Relaxed point defects in ZnGa2Te4 (I-4)

Each is one defect in a periodic cell, named by the atoms that it adds and removes. Nearby atoms may have rearranged, and its site needn't be the most stable one. Unless it was free, the lattice is the bulk crystal's, which may come from another functional.

One Te vacancy (Ga16Te31Zn8, charge +2), relaxed in r2SCAN:
55
Lattice="-12.0379 0 0 0 -12.0379 0 -6.019 -6.019 11.8965" pbc="T T T"
Ga -9.036 -9.035 0
Zn -11.978 -6.03 0.039
Zn -6.031 -5.974 0.032
Ga -3.067 -2.991 0.029
Ga -3 -9.103 0.052
Te -4.421 -10.673 1.6
Te -10.413 -10.642 1.582
Te -1.604 -7.453 1.571
Te -7.622 -7.446 1.567
Te -10.371 -4.6 1.577
Te -4.414 -4.596 1.615
Te -7.622 -1.424 1.565
Te -1.6 -1.421 1.555
Ga -12.01 -9.044 2.898
Ga -6.012 -9.034 2.926
Ga -12.052 -3.049 2.888
Ga -6.033 -2.996 2.964
Te -10.507 -13.444 4.345
Te -10.556 -7.359 4.321
Te -13.629 -4.588 4.349
Te -4.466 -13.443 4.388
Te -7.614 -10.612 4.369
Te -13.697 -10.497 4.353
Te -4.478 -7.416 4.355
Te -7.599 -4.577 4.39
Ga -12.503 -12.376 5.582
Zn -8.678 -8.578 5.584
Zn -9.11 -3.044 5.944
Zn -3.043 -3.041 5.934
Ga -5.993 -11.98 5.961
Zn -3.082 -8.941 6.007
Ga -12.093 -5.984 5.971
Ga -5.996 -5.971 5.957
Te -7.435 -13.634 7.469
Te -13.423 -7.62 7.54
Te -10.663 -4.433 7.546
Te -4.594 -4.429 7.55
Te -13.45 -13.661 7.579
Te -4.623 -10.428 7.562
Te -7.387 -7.577 7.565
Ga -15.074 -12.027 8.937
Ga -15.022 -6.023 8.909
Ga -9.056 -6.014 8.922
Ga -8.629 -12.379 9.357
Te -13.478 -16.456 10.323
Te -7.464 -16.468 10.314
Te -16.634 -13.641 10.322
Te -13.435 -10.453 10.27
Te -10.624 -7.655 10.27
Te -16.597 -7.594 10.321
Te -10.607 -13.648 10.371
Te -7.409 -10.382 10.365
Ga -15.014 -9.032 11.863
Zn -18.047 -6.015 11.881
Zn -12.033 -6.039 11.866

One Te vacancy (Ga16Te31Zn8, charge -2), relaxed in r2SCAN:
55
Lattice="-12.0379 0 0 0 -12.0379 0 -6.019 -6.019 11.8965" pbc="T T T"
Zn -12.036 -5.981 -0.001
Ga -2.923 -3.052 0.012
Zn -0.023 -0.03 0.018
Te -1.615 -7.461 1.525
Te -4.417 -10.677 1.58
Te -10.452 -10.628 1.58
Te -7.631 -7.49 1.586
Te -10.391 -4.609 1.595
Te -4.429 -4.62 1.56
Te -7.616 -1.462 1.567
Te -1.586 -1.449 1.633
Ga -12.163 -9.097 2.934
Ga -6.026 -9.089 2.944
Ga -6.016 -3.059 2.96
Ga -11.963 -2.992 3.03
Te -10.58 -7.447 4.343
Te -4.474 -13.487 4.372
Te -13.616 -10.676 4.366
Te -7.612 -10.671 4.384
Te -4.469 -7.486 4.372
Te -13.618 -4.595 4.381
Te -7.594 -4.628 4.395
Te -10.511 -13.445 4.469
Zn -8.828 -8.775 5.689
Zn -8.969 -14.976 5.937
Zn -2.994 -9.107 5.891
Zn -14.987 -14.993 5.987
Ga -6.049 -12.139 6.012
Ga -12.08 -6.006 5.984
Ga -6.001 -6.036 5.95
Ga -11.61 -11.469 6.278
Te -13.388 -13.507 7.451
Te -4.613 -10.495 7.51
Te -13.46 -7.645 7.519
Te -4.584 -4.459 7.52
Te -10.608 -4.449 7.507
Te -7.515 -13.557 7.596
Te -7.427 -7.645 7.559
Ga -9.462 -11.596 8.556
Ga -15.032 -12.109 8.87
Ga -15.042 -6.046 8.929
Ga -9.068 -6.04 8.925
Te -13.465 -16.486 10.318
Te -7.492 -16.5 10.335
Te -16.635 -13.633 10.323
Te -10.605 -13.639 10.278
Te -13.469 -10.498 10.297
Te -10.578 -7.688 10.316
Te -16.628 -7.629 10.318
Te -7.441 -10.46 10.353
Ga -15.069 -15.069 11.879
Ga -9.118 -15.036 11.858
Zn -12.02 -12.128 11.859
Ga -15.037 -9.066 11.878
Zn -12.033 -6.071 11.875

One Te vacancy (Ga16Te31Zn8, charge -1, atomic moments summing to 0.6 μB), relaxed in r2SCAN:
55
Lattice="-12.0379 0 0 0 -12.0379 0 -6.019 -6.019 11.8965" pbc="T T T"
Zn -0.016 -0.006 0.008
Te -10.464 -4.593 1.53
Te -4.398 -10.673 1.595
Te -10.436 -10.628 1.581
Te -7.634 -7.464 1.582
Te -1.611 -7.486 1.572
Te -4.417 -4.601 1.562
Te -7.621 -1.459 1.568
Te -1.602 -1.434 1.59
Ga -6.012 -9.066 2.921
Ga -12.095 -9.099 2.978
Ga -11.995 -2.973 3.001
Ga -6.006 -3.035 2.961
Te -10.559 -7.362 4.317
Te -10.462 -13.463 4.449
Te -4.477 -13.445 4.378
Te -7.619 -10.622 4.374
Te -4.436 -7.498 4.364
Te -13.62 -4.572 4.369
Te -7.56 -4.649 4.367
Te -13.4 -10.698 4.574
Zn -8.738 -8.634 5.617
Zn -15.012 -9.109 5.908
Ga -5.958 -6.031 5.943
Zn -8.961 -3.01 5.909
Zn -15.014 -14.992 5.957
Ga -6.063 -12.084 5.997
Ga -12.086 -5.985 5.981
Ga -11.554 -11.836 6.444
Te -13.432 -13.605 7.542
Te -4.612 -10.479 7.516
Te -13.466 -7.61 7.525
Te -10.605 -4.433 7.501
Te -4.584 -4.433 7.515
Te -7.536 -13.563 7.566
Te -7.393 -7.615 7.565
Ga -9.51 -11.851 8.54
Ga -15.052 -12.086 8.898
Ga -15.053 -6.027 8.93
Ga -9.061 -6.022 8.918
Te -7.602 -10.516 10.242
Te -13.48 -16.486 10.333
Te -7.489 -16.477 10.326
Te -10.665 -13.672 10.309
Te -16.651 -13.627 10.325
Te -13.467 -10.477 10.29
Te -10.607 -7.652 10.294
Te -16.641 -7.617 10.314
Zn -6.108 -12.009 11.839
Ga -15.071 -15.053 11.885
Ga -9.092 -15.039 11.879
Zn -12.03 -12.078 11.881
Ga -8.989 -9.052 11.87
Ga -15.048 -9.049 11.866
Zn -12.036 -6.053 11.889

One Zn vacancy (Ga16Te32Zn7, charge -1, atomic moments summing to 0.6 μB), relaxed in r2SCAN:
55
Lattice="-12.0379 0 0 0 -12.0379 0 -6.019 -6.019 11.8965" pbc="T T T"
Ga -3.016 -2.998 0.013
Ga -9.045 -9.059 0.061
Te -10.499 -10.625 1.505
Te -1.546 -1.4 1.456
Te -4.411 -10.6 1.562
Te -7.599 -7.435 1.572
Te -1.593 -7.445 1.563
Te -10.429 -4.588 1.569
Te -4.405 -4.608 1.588
Te -7.612 -1.435 1.569
Ga -11.973 -9.036 2.907
Ga -12.091 -2.998 2.898
Ga -6.002 -2.997 2.947
Ga -6.022 -9.038 2.952
Te -10.495 -13.466 4.341
Te -13.593 -10.592 4.349
Te -4.415 -13.443 4.36
Te -7.6 -10.627 4.366
Te -10.474 -7.419 4.384
Te -4.463 -7.443 4.378
Te -13.617 -4.596 4.375
Te -7.577 -4.577 4.372
Zn -9.04 -15.03 5.931
Ga -12.05 -12.04 5.918
Zn -15.032 -9.022 5.939
Zn -9.026 -9.01 5.935
Ga -6.009 -12.016 5.952
Ga -12.043 -6.003 5.96
Ga -6.029 -6.016 5.959
Zn -3.017 -3.018 5.957
Te -13.449 -13.614 7.522
Te -7.416 -13.638 7.528
Te -10.622 -10.47 7.498
Te -4.597 -10.435 7.54
Te -13.455 -7.589 7.536
Te -7.439 -7.594 7.535
Te -4.604 -4.462 7.544
Te -10.617 -4.424 7.526
Ga -15.049 -12.041 8.928
Ga -9.021 -12.039 8.904
Ga -15.076 -6.061 8.994
Ga -9.022 -5.983 8.954
Te -13.48 -16.445 10.324
Te -16.606 -13.637 10.334
Te -10.586 -13.63 10.309
Te -13.46 -10.452 10.318
Te -7.463 -10.442 10.309
Te -10.625 -7.624 10.314
Te -16.661 -7.551 10.424
Te -7.438 -16.725 10.553
Ga -8.974 -15.063 11.839
Ga -15.071 -9.012 11.849
Zn -12.038 -18.049 11.885
Zn -12.022 -12.041 11.89
Zn -6.013 -12.033 11.887

One Ga vacancy (Ga15Te32Zn8, charge -3), relaxed in r2SCAN:
55
Lattice="-12.0379 0 0 0 -12.0379 0 -6.019 -6.019 11.8965" pbc="T T T"
Zn -12.05 -12.035 0.035
Ga -9.07 -9.051 0.015
Zn -0.004 -6.023 0.009
Ga -2.985 -2.996 0.015
Te -10.472 -10.599 1.625
Te -4.377 -10.611 1.573
Te -7.585 -7.474 1.554
Te -1.606 -7.438 1.568
Te -10.422 -4.615 1.566
Te -4.442 -4.58 1.574
Te -1.565 -1.466 1.617
Te -7.635 -1.421 1.57
Ga -6 -9.058 2.971
Ga -6.031 -2.985 2.975
Ga -12.145 -9.054 3.066
Ga -11.929 -3.002 3.058
Te -4.442 -13.468 4.37
Te -7.595 -10.603 4.368
Te -4.453 -7.455 4.388
Te -10.455 -7.412 4.36
Te -13.622 -4.62 4.366
Te -7.593 -4.574 4.39
Te -10.644 -13.411 4.518
Te -13.438 -10.662 4.547
Zn -9.081 -14.943 5.862
Ga -6.024 -12.041 5.941
Zn -2.971 -9.127 5.871
Ga -12.044 -6.028 5.94
Ga -6.023 -6.018 5.943
Zn -14.956 -15.011 6.016
Zn -9.086 -9.042 6.013
Te -13.44 -13.462 7.389
Te -10.631 -10.581 7.362
Te -7.418 -13.626 7.519
Te -4.638 -10.452 7.522
Te -13.444 -7.623 7.528
Te -7.428 -7.589 7.532
Te -10.633 -4.434 7.513
Te -4.591 -4.44 7.503
Ga -15.072 -12.16 8.829
Ga -9.024 -11.901 8.812
Ga -15.01 -6.008 8.887
Ga -9.065 -6.022 8.894
Te -7.486 -16.482 10.328
Te -13.471 -16.437 10.325
Te -16.665 -13.654 10.348
Te -10.568 -13.565 10.265
Te -13.532 -10.489 10.278
Te -16.594 -7.57 10.333
Te -10.609 -7.63 10.322
Te -7.428 -10.427 10.35
Zn -12.039 -12.027 11.848
Zn -12.033 -18.05 11.894
Ga -9.047 -14.998 11.872
Ga -15.044 -9.055 11.886

One Ga vacancy (Ga15Te32Zn8, charge -2, atomic moments summing to 0.6 μB), relaxed in r2SCAN:
55
Lattice="-12.0379 0 0 0 -12.0379 0 -6.019 -6.019 11.8965" pbc="T T T"
Zn -0.012 -12.028 0.018
Ga -9.063 -9.036 0.003
Zn -0.021 -6.022 0.008
Ga -2.994 -2.997 0.018
Zn -6.031 -0.005 0.001
Te -10.46 -10.598 1.601
Te -4.384 -10.615 1.572
Te -7.598 -7.456 1.553
Te -1.622 -7.449 1.575
Te -10.46 -4.596 1.572
Te -4.436 -4.585 1.576
Te -7.63 -1.434 1.575
Te -1.568 -1.44 1.612
Ga -12.112 -9.045 3.033
Ga -6.005 -9.041 2.954
Ga -6.026 -3 2.982
Ga -11.951 -2.966 3.073
Te -10.461 -7.384 4.346
Te -4.439 -13.465 4.382
Te -7.594 -10.607 4.35
Te -4.43 -7.469 4.377
Te -13.618 -4.585 4.376
Te -7.573 -4.616 4.386
Te -10.502 -13.422 4.461
Te -13.232 -10.654 4.713
Zn -9.055 -15.009 5.877
Ga -6.027 -12.039 5.938
Zn -15.005 -9.133 5.87
Zn -9.063 -9.02 5.945
Ga -12.048 -6.007 5.942
Ga -6.003 -6.045 5.948
Zn -14.98 -15.009 6.034
Te -13.444 -13.481 7.421
Te -10.692 -10.46 7.384
Te -7.431 -13.624 7.519
Te -4.634 -10.453 7.513
Te -13.458 -7.599 7.52
Te -7.426 -7.621 7.527
Te -10.63 -4.43 7.518
Te -4.606 -4.449 7.516
Ga -15.07 -12.14 8.842
Ga -9.077 -11.959 8.792
Ga -15.033 -6.011 8.908
Ga -9.064 -6.041 8.882
Te -7.5 -16.489 10.314
Te -13.474 -16.449 10.326
Te -16.666 -13.643 10.343
Te -10.612 -13.591 10.264
Te -13.54 -10.473 10.29
Te -7.479 -10.452 10.323
Te -16.617 -7.587 10.329
Te -10.618 -7.643 10.313
Ga -9.055 -15.008 11.863
Zn -12.046 -12.019 11.85
Ga -15.062 -9.05 11.894

One interstitial Te atom (Ga16Te33Zn8, charge -2), loosely relaxed in r2SCAN:
57
Lattice="-12.0379 0 0 0 -12.0379 0 -6.019 -6.019 11.8965" pbc="T T T"
Zn -6.009 -5.963 0.004
Ga -8.757 -2.953 0.013
Zn -0.07 -12.022 0.123
Ga -8.962 -9.021 0.074
Ga -2.628 -3.031 0.122
Te -12.146 -3.934 0.778
Te -1.689 -7.452 1.473
Te -7.439 -1.27 1.536
Te -10.444 -10.564 1.622
Te -4.453 -10.552 1.605
Te -7.57 -7.433 1.631
Te -4.416 -4.559 1.565
Te -1.878 -12.906 1.81
Te -9.522 -4.549 1.826
Ga -12.09 -8.965 2.917
Ga -5.99 -2.984 2.927
Ga -6.005 -8.996 3.009
Ga -12.541 -2.726 3.048
Te -10.556 -13.583 4.263
Te -7.599 -10.597 4.391
Te -13.69 -10.486 4.368
Te -4.401 -7.466 4.438
Te -10.556 -7.357 4.359
Te -7.471 -4.673 4.37
Te -4.479 -13.46 4.463
Te -13.788 -4.574 4.482
Ga -12.105 -12.055 5.77
Zn -9.096 -3.166 5.797
Zn -9.071 -8.992 5.898
Ga -6.081 -12.047 5.997
Ga -12.132 -5.986 5.982
Ga -5.933 -6.005 6.004
Zn -3.115 -15.053 6.098
Zn -15.033 -9.019 6.078
Te -10.727 -10.501 7.338
Te -7.534 -13.782 7.37
Te -13.459 -13.579 7.489
Te -7.424 -7.61 7.487
Te -10.626 -4.471 7.522
Te -4.63 -10.463 7.574
Te -13.447 -7.568 7.628
Te -4.649 -4.464 7.681
Ga -9.279 -12.277 8.632
Ga -14.998 -11.982 8.934
Ga -9.016 -6.064 8.915
Ga -15.064 -6.027 9.059
Te -7.713 -10.695 9.778
Te -13.325 -10.396 10.197
Te -7.472 -16.459 10.321
Te -13.441 -16.443 10.341
Te -10.739 -13.708 10.308
Te -16.515 -13.628 10.328
Te -10.441 -7.671 10.383
Te -16.604 -7.62 10.472
Zn -6.405 -12.253 11.443
Zn -11.867 -5.99 11.818
Ga -9.1 -15.079 11.86

One interstitial Te atom (Ga16Te33Zn8, charge -1, atomic moments summing to 0.6 μB), loosely relaxed in r2SCAN:
57
Lattice="-12.0379 0 0 0 -12.0379 0 -6.019 -6.019 11.8965" pbc="T T T"
Ga -8.974 -9.032 0.029
Ga -2.767 -3.011 0.037
Ga -8.705 -2.925 0.04
Zn -0.053 -12.027 0.09
Te -12.011 -4.005 0.865
Te -1.697 -7.474 1.503
Te -10.433 -10.581 1.595
Te -4.463 -10.566 1.592
Te -7.59 -7.448 1.598
Te -4.39 -4.564 1.556
Te -7.402 -1.249 1.564
Te -1.913 -0.987 1.696
Te -9.492 -4.509 1.904
Ga -12.069 -8.986 2.909
Ga -5.922 -2.943 2.946
Ga -6.036 -9.017 2.982
Ga -12.582 -2.77 3.098
Te -10.579 -13.576 4.258
Te -13.664 -10.549 4.319
Te -10.548 -7.354 4.34
Te -7.619 -10.599 4.386
Te -4.425 -7.474 4.388
Te -7.419 -4.602 4.411
Te -4.437 -13.426 4.493
Te -13.832 -4.593 4.521
Ga -12.094 -12.059 5.801
Zn -9.089 -3.105 5.825
Zn -9.075 -8.98 5.89
Ga -6.081 -12.022 5.991
Zn -15.05 -9.047 5.995
Ga -12.125 -5.996 5.974
Ga -5.925 -6.049 6.004
Zn -3.115 -15.037 6.145
Te -7.539 -13.705 7.419
Te -10.736 -10.462 7.354
Te -13.442 -13.574 7.524
Te -7.434 -7.618 7.493
Te -10.632 -4.452 7.504
Te -4.631 -10.441 7.561
Te -13.469 -7.604 7.571
Te -4.663 -4.489 7.68
Ga -9.285 -12.196 8.685
Ga -15.01 -11.974 8.925
Ga -9.015 -6.034 8.89
Ga -15.064 -6.065 9.031
Te -7.695 -10.634 9.909
Te -13.34 -10.404 10.22
Te -13.454 -16.454 10.303
Te -7.477 -16.46 10.323
Te -10.729 -13.699 10.308
Te -16.537 -13.63 10.302
Te -10.5 -7.646 10.311
Te -16.572 -7.651 10.492
Zn -6.392 -12.301 11.507
Zn -11.888 -5.974 11.797
Ga -9.104 -15.082 11.866
Zn -12.027 -11.999 11.895

One interstitial Zn atom (Ga16Te32Zn9, charge +2), relaxed in r2SCAN:
57
Lattice="-12.0379 0 0 0 -12.0379 0 -6.019 -6.019 11.8965" pbc="T T T"
Te -1.513 -7.552 1.448
Te -4.58 -4.516 1.448
Te -10.464 -10.649 1.574
Te -4.445 -10.647 1.576
Te -7.686 -7.46 1.566
Te -10.448 -4.619 1.569
Te -7.67 -1.42 1.552
Te -1.654 -1.425 1.566
Ga -6.109 -9.092 2.882
Zn -3.037 -6.025 2.944
Ga -12.027 -2.978 2.875
Ga -12.017 -9.104 3.03
Ga -6.119 -2.952 3.022
Te -10.503 -13.465 4.354
Te -4.494 -13.439 4.365
Te -13.652 -10.658 4.359
Te -7.639 -10.631 4.364
Te -10.482 -7.446 4.361
Te -7.647 -4.611 4.354
Te -4.558 -7.554 4.467
Te -13.568 -4.508 4.479
Ga -12.07 -12.067 5.943
Zn -9.084 -3.017 5.94
Zn -3.127 -14.979 6.008
Ga -6.074 -12.037 5.954
Zn -15.006 -9.121 6.006
Zn -9.043 -9.038 5.953
Ga -12.034 -6.12 5.997
Ga -6.1 -5.952 5.987
Te -13.47 -13.64 7.535
Te -7.466 -13.647 7.515
Te -10.667 -10.468 7.502
Te -4.652 -10.468 7.529
Te -7.444 -7.611 7.526
Te -10.682 -4.453 7.513
Te -13.479 -7.638 7.567
Te -4.652 -4.437 7.55
Ga -15.088 -12.057 8.897
Ga -9.073 -12.056 8.874
Ga -15.09 -6.034 8.932
Ga -9.068 -6.028 8.887
Te -13.515 -16.465 10.309
Te -7.509 -16.468 10.298
Te -16.658 -13.653 10.289
Te -10.659 -13.643 10.278
Te -13.529 -10.452 10.29
Te -7.497 -10.454 10.272
Te -16.674 -7.623 10.318
Te -10.643 -7.614 10.292
Ga -9.147 -15.109 11.828
Zn -12.167 -12.126 11.811
Zn -5.977 -11.972 11.798
Ga -9.007 -8.983 11.815
Ga -15.105 -15.074 11.879
Ga -15.083 -9.035 11.874
Zn -12.081 -6.028 11.869
Zn -6.065 -6.013 11.876

One interstitial Ga atom (Ga17Te32Zn8, charge +3), loosely relaxed in r2SCAN:
57
Lattice="-12.0379 0 0 0 -12.0379 0 -6.019 -6.019 11.8965" pbc="T T T"
Te -1.461 -7.524 1.416
Te -4.543 -4.486 1.407
Te -10.423 -10.614 1.541
Te -7.645 -7.432 1.533
Te -10.381 -4.591 1.546
Te -7.607 -1.396 1.515
Te -1.602 -1.391 1.534
Te -4.381 -10.631 1.551
Ga -6.071 -9.083 2.814
Ga -11.966 -2.939 2.815
Ga -3.004 -6.003 2.913
Ga -11.956 -9.092 3.036
Ga -6.094 -2.914 3.028
Te -10.454 -13.453 4.322
Te -4.441 -13.405 4.327
Te -13.606 -10.647 4.328
Te -7.586 -10.594 4.33
Te -10.429 -7.409 4.324
Te -7.615 -4.596 4.319
Te -4.505 -7.53 4.448
Te -13.529 -4.491 4.449
Ga -12.013 -12.048 5.913
Ga -6.027 -12.005 5.92
Zn -9.003 -9.013 5.915
Zn -9.036 -2.997 5.918
Zn -3.113 -14.935 5.996
Zn -14.914 -9.113 5.997
Ga -11.969 -6.128 5.99
Ga -6.069 -5.889 5.982
Te -13.419 -13.62 7.499
Te -7.408 -13.624 7.479
Te -10.622 -10.437 7.468
Te -4.597 -10.441 7.494
Te -7.394 -7.586 7.49
Te -10.636 -4.435 7.487
Te -4.604 -4.403 7.541
Te -13.423 -7.619 7.558
Ga -9.018 -12.027 8.821
Ga -15.031 -12.032 8.868
Ga -15.036 -6.007 8.913
Ga -9.011 -6.004 8.868
Te -10.607 -13.615 10.223
Te -7.44 -10.423 10.221
Te -13.456 -16.442 10.285
Te -7.449 -16.433 10.27
Te -16.62 -13.624 10.258
Te -13.468 -10.421 10.256
Te -16.624 -7.6 10.283
Te -10.594 -7.601 10.256
Zn -12.144 -12.141 11.744
Zn -17.927 -11.897 11.743
Ga -9.127 -15.096 11.776
Ga -15.057 -15.05 11.841
Ga -15.03 -9.003 11.837
Ga -8.922 -8.94 11.762
Zn -12.014 -6.007 11.836
Zn -6.004 -5.989 11.838

One interstitial Ga atom (Ga17Te32Zn8, charge +1), relaxed in r2SCAN:
57
Lattice="-12.0379 0 0 0 -12.0379 0 -6.019 -6.019 11.8965" pbc="T T T"
Zn -6.038 -12.009 0.031
Ga -9.063 -9.034 0.003
Te -1.422 -7.535 1.461
Te -4.532 -4.391 1.51
Te -10.426 -10.638 1.588
Te -4.408 -10.608 1.613
Te -7.672 -7.444 1.594
Te -10.419 -4.566 1.601
Te -7.676 -1.383 1.577
Te -1.594 -1.388 1.589
Ga -4.242 -7.204 1.77
Ga -11.983 -9.081 3.034
Ga -6.136 -9.105 3.009
Ga -12.061 -3.008 2.974
Ga -6.118 -2.914 3.043
Te -13.652 -4.619 4.333
Te -10.501 -13.452 4.385
Te -4.48 -13.424 4.398
Te -7.69 -10.686 4.412
Te -13.624 -10.623 4.39
Te -10.47 -7.421 4.387
Te -7.632 -4.58 4.399
Te -4.585 -7.535 4.582
Ga -12.068 -5.997 5.94
Zn -3.005 -3.007 5.921
Zn -9.061 -15.015 5.975
Ga -12.051 -12.038 5.976
Ga -6.052 -12.028 5.984
Zn -14.987 -9.075 6.033
Zn -9.061 -9.03 5.966
Ga -6.107 -5.937 6.057
Te -13.453 -13.633 7.531
Te -4.629 -10.452 7.546
Te -10.673 -4.408 7.526
Te -4.593 -4.397 7.544
Te -7.435 -13.624 7.559
Te -10.655 -10.446 7.554
Te -13.432 -7.579 7.554
Te -7.472 -7.612 7.557
Ga -15.079 -12.061 8.889
Ga -9.034 -12.023 8.908
Ga -15.053 -6.009 8.928
Ga -9.089 -6.022 8.883
Te -7.436 -16.523 10.248
Te -13.486 -16.446 10.335
Te -16.638 -13.63 10.314
Te -10.6 -13.623 10.307
Te -13.536 -10.433 10.282
Te -7.474 -10.416 10.317
Te -16.633 -7.606 10.307
Te -10.636 -7.569 10.337
Ga -8.991 -15.134 11.807
Zn -12.131 -12.016 11.829
Zn -17.966 -11.939 11.835
Ga -15.065 -9.004 11.892
Ga -8.985 -8.924 11.857
Zn -18.045 -6.024 11.89

One interstitial Ga atom (Ga17Te32Zn8, charge +2, atomic moments summing to 0.6 μB), relaxed in r2SCAN:
57
Lattice="-12.0379 0 0 0 -12.0379 0 -6.019 -6.019 11.8965" pbc="T T T"
Te -1.422 -7.582 1.316
Te -4.549 -4.468 1.412
Te -10.405 -10.626 1.54
Te -7.644 -7.438 1.52
Te -10.385 -4.575 1.548
Te -7.619 -1.395 1.523
Te -1.594 -1.384 1.535
Te -4.4 -10.627 1.552
Ga -6.127 -9.122 2.842
Ga -11.916 -2.881 2.843
Ga -11.97 -9.089 2.987
Ga -2.938 -6.035 2.982
Ga -6.081 -2.923 3.01
Te -10.389 -13.387 4.334
Te -4.447 -13.405 4.331
Te -7.649 -10.655 4.329
Te -13.603 -10.632 4.327
Te -10.452 -7.416 4.318
Te -7.611 -4.589 4.327
Te -4.614 -7.607 4.468
Te -13.433 -4.354 4.496
Zn -9.024 -15.025 5.924
Ga -12.009 -12.035 5.91
Ga -6.037 -12.006 5.92
Zn -9.014 -9.017 5.904
Zn -3.098 -14.927 5.997
Zn -14.957 -9.101 5.979
Ga -11.97 -6.072 5.97
Ga -6.082 -5.936 5.969
Te -13.413 -13.613 7.496
Te -7.408 -13.617 7.499
Te -10.628 -10.427 7.479
Te -4.598 -10.447 7.494
Te -13.432 -7.599 7.515
Te -7.403 -7.612 7.483
Te -10.61 -4.437 7.494
Te -4.607 -4.421 7.512
Ga -9.021 -12.018 8.837
Ga -15.021 -12.028 8.861
Ga -15.037 -6.007 8.898
Ga -9.015 -6.04 8.862
Te -16.608 -13.61 10.247
Te -10.608 -13.614 10.23
Te -7.445 -10.415 10.238
Te -7.461 -16.468 10.253
Te -13.462 -16.447 10.281
Te -13.466 -10.42 10.261
Te -16.616 -7.596 10.284
Te -10.606 -7.607 10.271
Zn -6.004 -18.026 11.842
Ga -9.118 -15.122 11.759
Ga -15.064 -15.045 11.834
Zn -12.117 -12.116 11.768
Zn -17.93 -11.907 11.752
Ga -15.022 -9.007 11.84
Ga -8.947 -8.953 11.793
Zn -12.023 -6.011 11.845

Te in place of one Zn atom (Ga16Te33Zn7, charge +2), relaxed in r2SCAN:
56
Lattice="-12.0379 0 0 0 -12.0379 0 -6.019 -6.019 11.8965" pbc="T T T"
Ga -8.98 -3.072 0.002
Te -11.978 -0.064 0.007
Ga -3.059 -8.969 0.054
Te -4.417 -10.615 1.579
Te -7.599 -7.417 1.596
Te -1.598 -7.419 1.583
Te -10.474 -4.566 1.58
Te -4.444 -4.645 1.604
Te -7.631 -1.423 1.552
Te -10.265 -10.426 1.773
Te -1.894 -1.525 1.808
Ga -6.044 -3.029 2.946
Ga -6.005 -9.016 2.972
Ga -12.064 -3.041 3.036
Ga -12.088 -8.944 3.059
Te -4.426 -13.475 4.328
Te -10.49 -13.443 4.363
Te -13.624 -10.609 4.382
Te -7.566 -10.613 4.381
Te -10.43 -7.409 4.384
Te -4.439 -7.426 4.373
Te -13.618 -4.648 4.407
Te -7.613 -4.59 4.367
Zn -9.037 -15.031 5.929
Ga -5.987 -12.047 5.949
Ga -6.029 -6.01 5.921
Zn -15.039 -3.011 5.938
Ga -12.044 -12.031 5.956
Zn -15.047 -9.008 5.951
Zn -9.028 -9.041 5.951
Ga -12.009 -6.017 5.966
Te -13.437 -13.637 7.522
Te -7.443 -13.625 7.531
Te -4.589 -10.462 7.539
Te -10.635 -10.448 7.523
Te -13.395 -7.623 7.523
Te -7.406 -7.616 7.513
Te -10.627 -4.405 7.533
Te -4.623 -4.424 7.503
Ga -9.059 -6.065 8.835
Ga -14.987 -5.977 8.8
Ga -15.021 -12.056 8.916
Ga -9.033 -12.019 8.903
Te -16.494 -7.83 10.029
Te -7.501 -16.343 10.206
Te -13.498 -16.469 10.321
Te -16.626 -13.614 10.324
Te -10.598 -13.64 10.287
Te -13.436 -10.475 10.313
Te -7.474 -10.425 10.336
Te -10.604 -7.588 10.321
Zn -12.045 -18.045 11.889
Ga -14.995 -14.96 11.867
Zn -12.02 -12.069 11.894
Zn -6.021 -12.022 11.887
Ga -9.121 -9.093 11.892

Te in place of one Zn atom (Ga16Te33Zn7, charge +1, atomic moments summing to 0.6 μB), relaxed in r2SCAN:
56
Lattice="-12.0379 0 0 0 -12.0379 0 -6.019 -6.019 11.8965" pbc="T T T"
Zn -5.974 -6.054 0.008
Te -11.637 -0.382 0.352
Te -1.639 -7.427 1.538
Te -7.656 -1.427 1.526
Te -4.423 -10.603 1.555
Te -7.582 -7.405 1.59
Te -10.487 -4.551 1.553
Te -4.451 -4.611 1.601
Te -10.202 -10.344 1.83
Te -1.896 -1.541 1.794
Ga -6.061 -3.002 2.945
Ga -6.009 -9.027 2.969
Ga -12.109 -8.92 3.019
Ga -12.107 -3.059 3.029
Te -4.446 -13.456 4.335
Te -10.517 -13.447 4.343
Te -13.631 -10.593 4.364
Te -7.552 -10.622 4.404
Te -10.459 -7.403 4.38
Te -4.455 -7.422 4.374
Te -13.636 -4.676 4.407
Te -7.622 -4.576 4.367
Zn -9.055 -15.019 5.928
Ga -12.058 -12.026 5.94
Zn -9.024 -9.025 5.934
Zn -3.011 -9 5.948
Ga -6.041 -6.003 5.929
Zn -3.012 -3.013 5.915
Ga -5.99 -12.044 5.977
Ga -12.011 -6.006 5.976
Te -13.453 -13.633 7.501
Te -7.451 -13.621 7.535
Te -4.584 -10.455 7.542
Te -10.637 -10.445 7.499
Te -13.402 -7.614 7.523
Te -7.442 -7.581 7.514
Te -10.642 -4.389 7.53
Te -4.626 -4.415 7.502
Ga -15 -5.972 8.806
Ga -15.022 -12.053 8.914
Ga -9.052 -12.024 8.899
Ga -9.04 -5.983 8.886
Te -16.48 -7.841 10.019
Te -7.468 -16.404 10.249
Te -13.511 -16.458 10.326
Te -16.639 -13.606 10.311
Te -10.614 -13.631 10.29
Te -13.401 -10.51 10.303
Te -7.492 -10.421 10.322
Te -10.621 -7.571 10.299
Ga -14.984 -9.106 11.84
Zn -12.05 -18.046 11.888
Ga -9.048 -15.049 11.856
Ga -15.006 -14.933 11.866
Zn -6.043 -12.02 11.882
Ga -9.132 -9.066 11.869
